Relaxed surfaces of Bi5Ir2O12 (C2/m)

Miller indices refer to the conventional cell with roughly a = 12.8 Å, b = 6.2 Å, c = 7.4 Å, beta = 106.6°. A slab's termination, or an adsorbate's site, needn't be the most stable one. Unless it was free, the lattice is the bulk crystal's, which may come from another functional.

A (11-2) slab (20 Bi, 8 Ir and 48 O atoms), relaxed in r2SCAN:
76
Lattice="7.048 0 0 0.2362 12.3507 0 0 0 26.1001" pbc="T T F"
O 1.623 11.695 6.848
O 5.692 1.155 7
O 1.22 2.093 7.229
Ir 0.198 0.453 7.568
O 5.226 5.752 7.919
O 2.343 7.531 8.101
Bi 4.841 3.692 8.24
O 6.392 11.19 8.165
Bi 0.811 6.019 8.303
Bi 4.361 11.968 8.266
Bi 1.207 9.556 8.391
Bi 4.5 7.635 8.536
O 2.637 4.407 8.705
Ir 1.599 2.674 9.02
O 3.366 10.134 9
O 3.37 1.765 9.156
O 6.924 3.713 9.194
O 6.874 7.835 9.161
O 0.604 0.947 9.301
O 4.023 6.713 10.41
O 4.784 12.138 10.413
O 4.652 3.894 10.456
O 1.182 5.885 10.468
O 1.153 9.949 10.514
Ir 2.965 4.994 10.633
O 1.937 3.284 10.934
Bi 3.722 1.688 11.332
Bi 3.294 10.479 11.284
Bi 6.726 4.03 11.4
Bi 0.492 7.914 11.455
Bi 7.154 12.234 11.466
O 2.043 0.111 11.83
O 6.208 1.878 11.897
O 5.355 8.965 11.925
Ir 4.323 7.261 12.298
O 2.651 8.289 12.31
O 6.021 6.297 12.35
O 3.293 5.566 12.532
O 6.676 11.33 13.568
O 0.27 8.606 13.792
Ir 5.646 9.634 13.803
O 3.948 10.599 13.751
O 3.524 2.667 14.204
O 4.614 7.93 14.176
O 0.642 4.433 14.271
Bi 2.815 4.662 14.636
Bi 2.43 8.981 14.647
Bi 3.006 0.515 14.701
Bi 6.009 2.856 14.768
Bi 6.675 6.416 14.817
O 0.747 1.261 15.166
Ir 7.004 11.901 15.468
O 5.08 0.651 15.644
O 1.768 6.947 15.587
O 1.739 11.01 15.633
O 5.185 4.757 15.688
O 5.947 10.183 15.691
O 2.079 3.6 16.8
O 2.809 0.833 16.906
O 6.362 2.779 16.945
O 3.094 9.06 16.941
Ir 1.086 1.872 17.081
O 6.603 6.76 17.101
O 0.048 0.138 17.395
Bi 5.468 9.261 17.565
Bi 1.713 7.34 17.71
Bi 5.609 4.926 17.835
Bi 2.11 10.877 17.798
Bi 4.892 0.853 17.861
O 3.578 5.706 17.936
O 0.577 9.364 17.999
O 4.743 11.144 18.181
Ir 2.487 4.092 18.534
O 1.465 2.452 18.872
O 4.041 3.388 19.1
O 1.299 5.2 19.256

A (11-2) slab (30 Bi, 12 Ir and 72 O atoms), relaxed in r2SCAN:
114
Lattice="7.048 0 0 0.2362 12.3507 0 0 0 32.4158" pbc="T T F"
O 1.597 11.691 6.814
O 5.666 1.141 6.949
O 1.19 2.085 7.188
Ir 0.166 0.446 7.529
O 5.192 5.745 7.863
O 2.308 7.525 8.035
O 6.366 11.182 8.127
Bi 4.805 3.688 8.192
Bi 0.769 6.018 8.247
Bi 4.332 11.954 8.252
Bi 1.176 9.558 8.352
Bi 4.458 7.639 8.455
O 2.597 4.4 8.647
Ir 1.565 2.671 8.975
O 3.351 10.109 8.96
O 3.328 1.759 9.118
O 6.893 3.713 9.14
O 6.841 7.841 9.106
O 0.571 0.942 9.264
O 3.975 6.727 10.334
O 4.615 3.908 10.399
O 1.148 5.887 10.409
O 4.763 12.133 10.389
O 1.113 9.973 10.47
Ir 2.932 5.006 10.578
O 1.905 3.295 10.89
Bi 3.683 1.7 11.311
Bi 3.269 10.461 11.266
Bi 6.7 4.043 11.352
Bi 0.444 7.926 11.403
Bi 7.13 12.241 11.431
O 2.021 0.113 11.851
O 6.175 1.889 11.862
O 5.318 8.967 11.887
O 5.984 6.303 12.248
Ir 4.277 7.248 12.226
O 2.616 8.292 12.243
O 3.267 5.573 12.438
O 6.614 11.3 13.523
O 3.9 10.548 13.701
O 0.209 8.566 13.758
Ir 5.595 9.606 13.787
O 3.421 2.526 14.063
O 4.571 7.883 14.115
O 0.52 4.328 14.185
Bi 2.967 0.405 14.624
Bi 2.365 8.852 14.634
Bi 5.968 2.809 14.672
Bi 2.699 4.46 14.729
Bi 6.566 6.367 14.736
O 0.739 1.2 15.096
O 1.671 6.83 15.445
Ir 6.955 11.855 15.412
O 5.05 0.598 15.548
O 5.061 4.662 15.529
O 1.64 10.912 15.543
O 5.903 10.177 15.667
O 2.148 3.461 16.749
O 2.764 0.69 16.868
O 6.411 2.726 16.872
O 2.99 8.976 16.887
Ir 1.095 1.783 17.004
O 6.38 6.808 16.971
O 0.028 0.087 17.32
Bi 1.485 7.271 17.68
Bi 5.352 9.178 17.687
Bi 2.083 10.829 17.744
Bi 4.848 0.882 17.793
Bi 5.686 4.786 17.782
O 0.483 9.31 18.231
O 3.48 5.755 18.3
O 4.631 11.113 18.353
Ir 2.456 4.032 18.628
O 4.151 3.091 18.714
O 0.794 5.072 18.657
O 1.437 2.339 18.893
O 4.784 8.065 19.978
O 5.435 5.347 20.173
Ir 3.775 6.39 20.189
O 2.067 7.335 20.168
O 2.733 4.671 20.528
O 5.794 1.175 20.563
O 1.877 11.749 20.555
Bi 0.921 1.398 20.984
Bi 0.56 5.712 21.012
Bi 4.783 3.178 21.15
Bi 1.352 9.595 21.064
Bi 4.367 11.938 21.104
O 6.146 10.343 21.526
Ir 5.119 8.631 21.839
O 6.938 3.665 21.946
O 3.289 1.505 22.027
O 6.904 7.751 22.007
O 3.436 9.73 22.017
O 4.077 6.911 22.082
O 0.195 0.345 23.152
O 1.211 5.797 23.31
O 1.159 9.925 23.276
O 4.723 11.878 23.298
Ir 6.486 10.967 23.442
O 4.701 3.529 23.456
O 5.454 9.237 23.769
Bi 3.593 5.999 23.961
Bi 6.876 4.079 24.064
Bi 3.719 1.684 24.164
Bi 0.234 7.62 24.169
Bi 3.246 9.95 24.224
O 1.685 2.455 24.288
O 5.744 6.113 24.381
O 2.86 7.893 24.553
Ir 0.6 0.841 24.887
O 6.862 11.553 25.228
O 2.149 0.145 25.466
O 6.455 1.947 25.603

A (001) slab (20 Bi, 8 Ir and 48 O atoms), relaxed in r2SCAN with the first 32 atoms held:
76
Lattice="7.048 0 0 -1.6805 11.0704 0 0 0 27.2823" pbc="T T F"
O 5.119 2.743 11.171
O -0.667 5.35 11.172
O 0.755 8.278 11.171
O 2.017 10.885 11.172
Ir 6.754 1.834 11.773
Ir 1.061 4.628 11.774
Ir 2.39 7.369 11.773
Ir 3.744 10.163 11.774
O 1.434 1.112 12.374
O 2.696 3.719 12.375
O 4.118 6.647 12.374
O 5.38 9.254 12.375
Bi 4.88 4.469 12.939
Bi 0.516 10.004 12.939
O 5.739 0.634 12.974
O 0.01 3.411 13.006
O 1.375 6.169 12.974
O 2.693 8.946 13.006
Bi 1.969 2.461 14.276
Bi 4.653 7.996 14.276
O 2.883 0.336 14.703
O 4.203 3.058 14.703
O 5.567 5.871 14.703
O -0.162 8.593 14.703
Bi 5.131 0.927 15.296
Bi 0.767 6.462 15.296
O 0.332 1.518 15.889
O 1.696 4.331 15.889
O 3.015 7.053 15.889
O 4.379 9.866 15.889
Bi 3.93 4.928 16.316
Bi -0.435 10.463 16.316
Bi 3.874 1.541 7.399
Bi -0.49 7.077 7.399
O 5.986 2.005 7.946
O 1.622 7.54 7.946
O 0.45 5.137 7.955
O 3.134 10.673 7.955
Bi 6.865 0.09 8.418
Bi 2.501 5.625 8.418
O 2.396 0.702 8.735
O 3.619 3.217 8.737
O 5.08 6.238 8.735
O -0.745 8.753 8.737
Bi 5.928 3.962 9.23
Bi 1.564 9.497 9.23
O 6.49 0.271 10.529
O 0.737 3.061 10.512
O 2.126 5.806 10.529
O 3.421 8.597 10.512
Bi 2.987 1.968 10.678
Bi 5.671 7.503 10.678
O 4.238 1.353 17.542
O -0.127 6.888 17.542
O 5.896 3.972 17.601
O 1.532 9.507 17.601
Bi 0.987 2.933 17.688
Bi 3.671 8.468 17.688
O 1.702 0.682 18.374
O 3.2 3.766 18.374
O 4.386 6.218 18.374
O -1.164 9.301 18.374
Ir 3.535 0.021 18.859
Ir 4.847 2.738 18.856
Ir -0.83 5.556 18.859
Ir 0.483 8.273 18.856
O 6.551 1.86 19.136
O 0.909 4.761 19.146
O 2.187 7.395 19.136
O 3.593 10.296 19.146
Bi 2.876 5.438 19.822
Bi -1.488 10.973 19.822
O 3.864 1.539 20.025
O 5.261 4.278 20.001
O -0.5 7.074 20.025
O 0.897 9.813 20.001

A (100) slab (20 Bi, 8 Ir and 48 O atoms), relaxed in r2SCAN:
76
Lattice="7.3608 0 0 0.0038 12.303 0 0 0 25.3529" pbc="T T F"
Bi 3.602 6.15 7.345
Bi 3.603 12.301 7.346
Bi 0.263 6.149 7.527
Bi 0.265 12.301 7.527
O 5.279 1.424 7.677
O 5.287 4.711 7.678
O 5.281 7.576 7.677
O 5.289 10.863 7.679
O 1.796 1.382 8.024
O 1.792 4.761 8.03
O 1.798 7.534 8.024
O 1.794 10.913 8.03
O 6.746 6.146 9.507
O 6.748 12.298 9.507
Ir 5.405 1.564 9.574
Bi 1.787 3.077 9.593
O 6.676 3.074 9.564
Ir 5.408 4.576 9.572
O 4.071 6.144 9.558
Ir 5.407 7.715 9.574
Bi 1.789 9.229 9.593
O 6.677 9.226 9.564
Ir 5.41 10.728 9.572
O 4.073 12.296 9.558
O 4.141 3.07 9.688
O 4.143 9.221 9.688
O 5.467 1.44 11.547
O 1.854 4.566 11.545
O 5.456 4.704 11.537
O 5.469 7.591 11.547
O 1.856 10.717 11.545
O 5.458 10.856 11.537
O 1.847 1.574 11.552
O 1.849 7.726 11.552
Bi 0.057 0.003 12.07
Bi 3.573 -0.001 12.068
Bi 0.059 6.155 12.07
Bi 3.575 6.151 12.068
Bi 1.779 3.071 13.283
Bi 5.623 3.075 13.285
Bi 1.781 9.223 13.283
Bi 5.625 9.227 13.285
O 7.349 1.5 13.801
O 3.729 1.635 13.806
O 3.742 4.521 13.816
O 7.344 4.66 13.808
O 7.351 7.651 13.801
O 3.73 7.786 13.806
O 3.744 10.673 13.816
O 7.346 10.812 13.807
O 5.055 0.004 15.664
O 5.057 6.156 15.664
O 2.521 0 15.788
Ir 3.791 1.511 15.779
O 2.452 3.08 15.846
O 5.127 3.082 15.794
Ir 3.79 4.649 15.781
Bi 0.05 6.149 15.76
O 2.523 6.152 15.788
Ir 3.793 7.662 15.779
O 2.454 9.231 15.846
O 5.129 9.233 15.794
Ir 3.792 10.801 15.781
Bi 0.052 12.3 15.76
O 0.039 1.692 17.329
O 0.045 4.465 17.323
O 0.041 7.844 17.329
O 0.047 10.616 17.323
O 3.917 1.65 17.676
O 3.911 4.515 17.674
O 3.919 7.802 17.676
O 3.913 10.666 17.674
Bi 1.574 3.076 17.826
Bi 1.576 9.228 17.826
Bi 5.597 3.076 18.007
Bi 5.598 9.228 18.008

A (310) slab (20 Bi, 8 Ir and 48 O atoms), relaxed in r2SCAN:
76
Lattice="7.3608 0 0 -1.8315 11.0464 0 0 0 29.672" pbc="T T F"
O 2.942 2.311 7.63
O 0.201 3.078 8.34
Ir 1.712 2.155 8.81
O 0.153 9.403 8.965
O 5.467 5.703 9.08
Bi 1.861 8.253 9.482
O 3.413 9.682 9.467
Bi 5.431 7.906 9.599
O 0.635 0.75 9.743
Bi 5.265 0.751 9.677
O 3.083 0.849 9.767
Bi -0.171 4.629 10.026
Bi 3.767 4.792 10.112
O 1.554 3.038 10.542
O 5.455 3.41 10.476
Ir -0.003 10.571 10.55
O -0.092 7.045 10.585
O 3.888 6.946 10.903
O -1.342 9.244 11.41
O 1.302 9.183 11.387
O 5.325 0.744 11.794
O 1.859 0.423 12.345
O 3.642 4.302 12.261
Ir -0.031 7.954 12.319
O -0.031 4.3 12.382
Bi 1.821 2.76 12.781
Bi 5.396 2.844 12.776
O 1.209 6.727 13.191
Bi 3.766 6.698 13.266
O 6.066 6.714 13.253
Bi 1.872 10.645 13.403
Bi 5.467 10.476 13.487
O 3.865 8.786 13.922
O -0.043 9.22 13.911
O -0.002 1.804 13.958
O 3.645 1.761 14.037
Ir -0.001 5.418 14.009
O 1.311 4.102 14.786
O 6.073 4.109 14.895
O 3.738 6.451 15.644
Ir 0.024 2.793 15.672
O 0.025 6.408 15.724
O 5.595 10.038 15.771
O 1.687 10.472 15.759
Bi 0.085 8.782 16.195
Bi 3.68 8.613 16.279
O 1.317 1.497 16.428
Bi 3.618 1.514 16.415
O 6.175 1.485 16.49
Bi 1.987 5.368 16.905
Bi 5.562 5.452 16.9
O 0.054 3.912 17.299
O 5.525 7.789 17.336
Ir 0.054 0.258 17.362
O 3.741 3.91 17.42
O 2.059 7.468 17.887
O -0.466 10.015 18.271
O 4.25 10.075 18.295
O 3.495 1.266 18.779
O 0.115 1.167 19.096
O 5.83 5.175 19.138
Ir 5.555 8.687 19.132
O 1.929 4.802 19.205
Bi 3.616 3.42 19.57
Bi 0.194 3.583 19.654
O 4.301 7.363 19.914
O -0.612 7.462 19.938
Bi 2.118 7.46 20.004
Bi 1.952 0.306 20.082
O 2.14 9.576 20.214
Bi 3.692 11.005 20.2
O 1.916 2.509 20.601
O 5.399 9.855 20.716
Ir 5.671 6.057 20.87
O -0.178 5.133 21.341
O 4.441 5.899 22.049

A (310) slab (30 Bi, 12 Ir and 72 O atoms), relaxed in r2SCAN:
114
Lattice="7.3608 0 0 -1.8315 11.0464 0 0 0 36.4334" pbc="T T F"
O 2.891 2.311 7.588
O 0.152 3.078 8.315
Ir 1.671 2.155 8.776
O 0.143 9.425 8.936
O 5.433 5.702 9.044
O 3.39 9.689 9.429
Bi 1.85 8.255 9.461
Bi 5.401 7.891 9.557
O 0.601 0.746 9.696
Bi 5.25 0.76 9.652
O 3.053 0.858 9.741
Bi -0.212 4.624 9.998
Bi 3.723 4.785 10.078
O 5.409 3.41 10.439
O 1.521 3.041 10.506
O -0.118 7.055 10.545
Ir -0.022 10.577 10.511
O 3.849 6.953 10.846
O 1.281 9.196 11.359
O -1.357 9.258 11.352
O 5.298 0.746 11.763
O 3.577 4.273 12.218
O 1.827 0.435 12.288
Ir -0.065 7.969 12.276
O -0.07 4.32 12.352
Bi 1.788 2.761 12.749
Bi 5.336 2.831 12.757
O 1.164 6.736 13.162
Bi 3.737 6.746 13.25
O 6.028 6.73 13.196
Bi 1.822 10.66 13.405
Bi 5.41 10.474 13.461
O 3.815 8.828 13.803
O -0.086 9.232 13.853
O -0.068 1.8 13.952
O 3.603 1.793 13.955
Ir -0.047 5.43 13.969
O 1.257 4.111 14.749
O 6.022 4.126 14.856
Ir -0.025 2.805 15.643
O 3.761 6.477 15.595
O -0.048 6.405 15.666
O 5.575 10.107 15.729
O 1.612 10.458 15.76
Bi 0.054 8.814 16.164
Bi 3.614 8.63 16.331
O 1.271 1.536 16.444
O 6.123 1.534 16.527
Bi 3.587 1.557 16.501
Bi 5.469 5.446 16.839
Bi 1.91 5.39 16.871
O 0.03 3.95 17.245
Ir 0.017 0.265 17.34
O 3.685 3.944 17.275
O 5.435 7.754 17.367
O 2.018 7.651 17.691
O -0.52 9.975 18.174
O 4.235 10.051 18.26
O 3.529 1.329 18.742
O 0.111 1.225 19.067
Ir 5.53 8.714 19.093
O 1.862 5.035 19.159
O 5.517 5.029 19.188
Bi 0.078 3.534 19.594
Bi 3.637 3.589 19.562
O -0.576 7.445 19.907
Bi 1.96 7.422 19.932
O 4.276 7.444 19.989
Bi 1.933 0.349 20.102
Bi 5.493 0.165 20.269
O 2.104 9.567 20.673
O 5.502 9.919 20.704
O 1.786 2.502 20.839
O 5.594 2.574 20.768
Ir 5.572 6.174 20.79
O -0.475 4.853 21.577
O 4.29 4.868 21.685
Ir 5.594 3.549 22.465
O 1.944 7.186 22.478
O 5.615 7.179 22.482
O 1.732 0.151 22.63
O 3.802 10.794 22.581
Bi 1.893 9.365 23.029
Bi 5.666 9.551 22.972
Bi 1.81 2.233 23.184
O 6.88 2.249 23.237
O 4.383 2.243 23.272
Bi 0.212 6.148 23.676
Bi 3.759 6.218 23.684
O 5.617 4.659 24.082
O 3.72 8.544 24.145
Ir 5.612 1.01 24.157
O 1.97 4.706 24.215
O 0.25 8.233 24.67
O 2.435 10.829 25.075
O 5.073 10.767 25.081
O 1.698 2.025 25.587
O 5.665 1.924 25.889
O 4.025 5.937 25.928
Ir 3.738 9.448 25.923
O 0.138 5.569 25.994
Bi 1.825 4.193 26.354
Bi 5.76 4.355 26.435
O 2.494 8.122 26.693
O 4.946 8.232 26.737
Bi 0.298 8.219 26.781
Bi 0.146 1.087 26.876
Bi 3.697 0.724 26.973
O 0.325 10.337 27.004
O 0.114 3.276 27.389
O 3.574 10.6 27.497
Ir 3.877 6.824 27.658
O 5.395 5.901 28.118
O 2.656 6.668 28.846

A (710) slab (40 Bi, 16 Ir and 96 O atoms), relaxed in r2SCAN:
152
Lattice="7.3608 0 0 -1.8278 22.3711 0 0 0 30.8087" pbc="T T F"
O 2.977 0.839 7.96
O 0.159 19.026 8.074
Bi 1.842 17.637 8.226
Bi 5.316 17.546 8.294
O 3.452 19.087 8.588
O -0.205 16.323 8.807
O 0.246 1.372 8.897
Ir 1.762 0.343 9.055
O 3.823 16.342 9.224
O -1.15 21.094 9.493
Bi 3.475 21.06 9.465
O 1.305 21.164 9.578
O -0.199 12.997 9.79
Bi 1.949 11.552 9.904
Ir 0.031 19.681 9.903
Bi 5.314 11.552 9.956
O 3.839 13.053 10.027
O 1.265 18.041 10.284
O -1.381 18.218 10.258
O 5.474 3.582 10.379
O 0.26 10.241 10.566
Ir -0.12 16.617 10.715
O 3.534 10.409 10.807
O 1.572 0.622 10.989
O 5.479 0.962 11.013
Bi -0.154 2.274 10.976
Bi 3.739 15.128 11.047
Bi 3.78 2.383 11.103
O 1.107 15.149 11.125
O 5.985 15.15 11.209
O 0.236 7.111 11.443
Bi 5.446 5.505 11.543
Ir -0.081 13.688 11.541
O 3.51 20.413 11.47
Bi 1.941 5.803 11.561
O 3.489 7.181 11.873
O 1.333 12.254 11.895
O 0.073 19.995 11.879
O 6.033 12.048 11.989
O -0.119 4.392 12.277
Ir 0.094 10.64 12.423
O 3.895 4.242 12.486
O 3.902 16.951 12.598
O -0.042 17.325 12.607
Bi 5.47 18.616 12.748
Bi 1.856 18.787 12.657
Bi 3.666 9.151 12.815
O 6.231 9.193 12.829
O 3.672 1.282 13.003
O 1.381 9.231 12.997
Bi 0.012 22.025 13.023
Bi 3.579 22.102 13.044
O -0.056 1.246 13.127
Ir 0.091 7.732 13.27
O -0.03 14.108 13.447
O 3.791 14.145 13.551
O 1.38 6.145 13.652
O 6.075 6.292 13.713
O 1.807 20.688 13.941
O 5.541 20.784 13.885
Ir -0.007 4.752 14.187
O 0.023 11.28 14.28
O 3.717 11.265 14.365
Bi 1.926 12.808 14.405
Bi 5.435 12.803 14.396
O 1.204 3.305 14.604
Bi 3.787 3.315 14.736
O 6.054 3.308 14.706
Bi 3.72 16.062 14.67
O 5.545 17.588 14.747
Bi 0.137 16.06 14.828
O 1.697 17.941 14.827
Ir -0.009 1.827 15.008
O 3.835 8.357 15.051
O -0.003 8.139 15.235
O 1.312 0.355 15.351
O 6.072 0.321 15.46
O 5.561 14.908 15.577
O 1.722 14.69 15.761
Ir 5.566 21.22 15.804
O 3.86 5.106 15.984
Bi 5.42 6.987 15.984
O 0.012 5.459 16.065
Bi 1.837 6.985 16.141
O -0.497 19.739 16.106
Bi 1.77 19.732 16.075
O 4.353 19.742 16.207
Bi 0.123 10.243 16.415
Bi 3.631 10.239 16.406
O 1.84 11.781 16.446
O 5.535 11.767 16.531
Ir 5.564 18.295 16.624
O 0.016 2.263 16.926
O 3.75 2.359 16.871
O -0.518 16.755 17.099
O 4.177 16.901 17.16
O 1.766 8.902 17.261
O 5.588 8.939 17.365
Ir 5.466 15.314 17.541
O -1.748 21.801 17.684
Bi 1.978 0.945 17.767
Bi 5.545 1.022 17.788
O 4.176 13.816 17.814
O 1.884 21.765 17.809
O -0.674 13.854 17.983
Bi 1.89 13.895 17.996
Bi 0.088 4.431 18.064
Bi 3.701 4.26 18.155
O 5.6 5.722 18.205
O 1.655 6.096 18.214
O 1.661 18.804 18.326
Ir 5.464 12.407 18.388
O 5.675 18.655 18.535
O -0.475 10.999 18.823
O 5.484 3.052 18.933
O 4.224 10.793 18.917
O 2.067 15.866 18.938
O 2.047 2.634 19.342
Ir 5.638 9.359 19.271
Bi 3.616 17.243 19.251
Bi 0.11 17.542 19.269
O 5.321 15.935 19.369
O -0.428 7.897 19.604
O 4.45 7.898 19.686
Bi 1.776 20.664 19.708
O 5.811 0.054 19.823
Bi 1.818 7.919 19.764
Bi -1.65 20.773 19.836
O 0.077 22.085 19.799
O 2.023 12.638 20.006
Ir 5.677 6.43 20.097
O 5.297 12.806 20.245
O 0.083 19.464 20.433
O 4.292 5.006 20.528
O 6.938 4.829 20.553
O 1.719 9.993 20.785
Ir 5.525 3.366 20.909
Bi 0.245 11.495 20.855
Bi 3.609 11.495 20.908
O 5.755 10.049 21.022
O 4.252 1.883 21.235
Bi 2.082 1.987 21.347
O 6.707 1.952 21.319
O 1.734 6.705 21.588
Ir 5.622 0.332 21.756
O 5.31 21.674 21.914
O 5.761 6.723 22.005
O 2.105 3.961 22.223
Bi 0.242 5.5 22.517
Bi 3.716 5.41 22.587
O 5.397 4.02 22.738
O 2.579 22.207 22.851

A (11-1) slab (30 Bi, 12 Ir and 72 O atoms), relaxed in r2SCAN:
114
Lattice="8.7657 0 0 3.939 13.5361 0 0 0 27.0738" pbc="T T F"
O 3.611 5.815 7.272
O 5.58 12.583 7.272
Bi 5.071 0.807 7.364
O 3.402 3.03 7.419
Bi 7.041 7.575 7.364
O 5.372 9.798 7.419
Ir 4.594 4.404 7.779
O 8.83 6.574 7.779
Ir 6.564 11.172 7.779
O 10.8 13.342 7.779
O 6.115 2.815 7.99
O 8.084 9.583 7.99
Bi 8.271 4.035 8.206
O 6.157 5.635 8.168
Bi 10.241 10.803 8.206
O 8.126 12.403 8.168
O 9.268 2.098 8.555
O 11.237 8.866 8.555
Bi 8.664 0.018 8.956
Bi 10.633 6.787 8.956
O 4.605 1.163 9.471
O 6.575 7.931 9.471
Bi 2.422 2.568 9.609
Bi 4.391 9.336 9.609
O 4.653 3.956 9.689
O 9.896 4.514 9.686
O 6.622 10.724 9.689
O 11.866 11.282 9.686
Ir 5.962 2.528 10.006
Ir 7.932 9.296 10.006
O 7.343 3.928 10.197
O 9.313 10.696 10.197
O 7.249 1.078 10.428
O 9.218 7.846 10.428
O 2.031 0.475 10.489
Bi 5.884 5.982 10.502
O 4.001 7.243 10.489
Bi 7.854 12.75 10.502
Bi 9.078 4.167 11.893
Bi 11.048 10.935 11.893
O 5.691 2.282 11.992
O 2.279 2.981 11.987
O 7.661 9.05 11.992
O 4.249 9.749 11.987
O 7.606 6.217 12.069
O 9.576 12.985 12.069
Ir 6.979 0.841 12.37
Ir 8.948 7.609 12.37
O 10.286 6.116 12.704
O 12.256 12.884 12.704
Bi 1.659 0.714 12.803
O 8.376 2.141 12.808
O 4.852 5.482 12.808
Bi 3.629 7.482 12.803
O 10.345 8.909 12.808
O 6.821 12.25 12.808
Bi 4.126 3.344 13.537
Bi 6.095 10.112 13.537
O 3.4 1.206 14.266
O 8.642 4.547 14.266
Bi 6.592 5.975 14.271
O 5.369 7.974 14.266
O 10.611 11.315 14.266
Bi 8.562 12.743 14.271
O 6.731 0.572 14.37
O 8.701 7.34 14.37
Ir 10.039 5.848 14.704
Ir 12.008 12.616 14.704
O 0.645 0.472 15.005
O 2.615 7.24 15.005
O 5.972 3.707 15.087
O 2.56 4.406 15.081
O 7.942 10.475 15.087
O 4.53 11.174 15.081
Bi 7.939 2.522 15.181
Bi 9.909 9.29 15.181
Bi 2.367 0.707 16.572
O 9.768 5.611 16.646
O 6.22 6.214 16.585
Bi 4.337 7.475 16.572
O 11.738 12.379 16.646
O 8.19 12.981 16.585
O 0.908 2.76 16.877
O 2.878 9.528 16.877
Ir 2.289 4.161 17.068
Ir 4.259 10.929 17.068
O 7.121 2.175 17.388
O 3.599 2.733 17.385
O 9.091 8.943 17.388
O 5.569 9.501 17.385
Bi 5.83 4.121 17.465
Bi 7.799 10.889 17.465
O 3.646 5.526 17.603
O 5.616 12.294 17.603
Bi 8.354 6.67 18.118
Bi 10.323 13.438 18.118
O 7.75 4.59 18.519
O 9.719 11.358 18.519
O 2.095 1.054 18.906
Bi 8.746 2.653 18.868
O 4.064 7.822 18.906
Bi 10.716 9.421 18.868
O 2.137 3.873 19.084
O 4.106 10.641 19.084
O 8.187 0.114 19.295
Ir 3.657 2.284 19.295
O 10.157 6.882 19.295
Ir 5.627 9.052 19.295
O 4.849 3.659 19.655
Bi 3.181 5.881 19.71
O 6.819 10.427 19.655
Bi 5.15 12.649 19.71
O 4.641 0.874 19.802
O 6.61 7.642 19.802

A (20-1) slab (20 Bi, 8 Ir and 48 O atoms), relaxed in r2SCAN:
76
Lattice="8.7657 0 0 -4.3126 11.5224 0 0 0 25.3464" pbc="T T F"
Bi 1.939 4.038 7.547
Bi 6.25 2.209 7.585
Bi 3.968 8.137 7.645
O 7.788 1.126 8.447
O 2.607 5.801 8.377
O 3.459 3.092 8.535
O 5.121 0.832 8.635
O 2.164 8.532 8.582
O 6.371 4.012 8.664
O 4.383 9.921 8.657
O 5.204 6.939 8.849
O 1.647 0.573 9.047
O 0.476 3.514 8.97
O -0.748 6.307 9.085
O -1.723 9.155 9.081
Bi 2.441 10.726 9.738
Bi 4.48 4.979 9.816
Ir 0.248 1.713 9.885
Ir -0.952 4.572 9.955
Ir -2.012 7.48 10.014
Ir -2.96 10.349 9.953
Bi 3.612 1.383 10.104
Bi 1.454 7.136 10.116
O 7.562 2.756 10.743
O 4.338 11.504 10.857
O 6.459 5.666 10.976
O 5.453 8.665 10.956
O 1.478 2.151 11.321
O 0.308 5.079 11.35
O 3.097 6.122 11.279
O -0.638 7.867 11.326
O 2.057 9.025 11.329
O -1.721 10.925 11.313
O 4.343 3.155 11.426
O 5.436 0.355 11.515
Bi 2.214 4.143 12.351
Bi 0.125 9.883 12.354
Bi 6.052 2.189 12.586
Bi 3.983 8.137 12.761
Bi 1.145 0.445 12.993
Bi -0.945 6.184 12.996
O 4.598 9.972 13.832
O 5.692 7.172 13.92
O 7.979 1.302 14.018
O 1.908 2.46 14.02
O 0.961 5.248 13.998
O -0.209 8.176 14.026
O -1.322 10.924 14.034
O 6.939 4.204 14.069
O 4.583 1.662 14.392
O 3.576 4.661 14.371
O 1.385 10.346 14.49
O 2.473 7.571 14.603
Bi -0.184 3.191 15.232
Bi -2.342 8.943 15.242
Ir 3.282 2.847 15.333
Ir 2.222 5.755 15.392
Ir -0.083 11.5 15.394
Bi 5.555 5.347 15.531
Ir 1.022 8.614 15.462
Bi 3.283 11.123 15.609
O 2.993 1.172 16.267
O 2.017 4.02 16.262
O -0.377 9.754 16.3
O 0.794 6.813 16.377
O 4.831 3.389 16.499
O 5.652 0.405 16.69
O 3.665 6.315 16.682
O 4.915 9.494 16.711
O 7.872 1.794 16.765
O -2.189 7.235 16.811
O 2.248 9.202 16.899
O -1.336 4.527 16.97
Bi 6.068 2.19 17.702
Bi -0.669 6.289 17.8
Bi 3.786 8.118 17.761
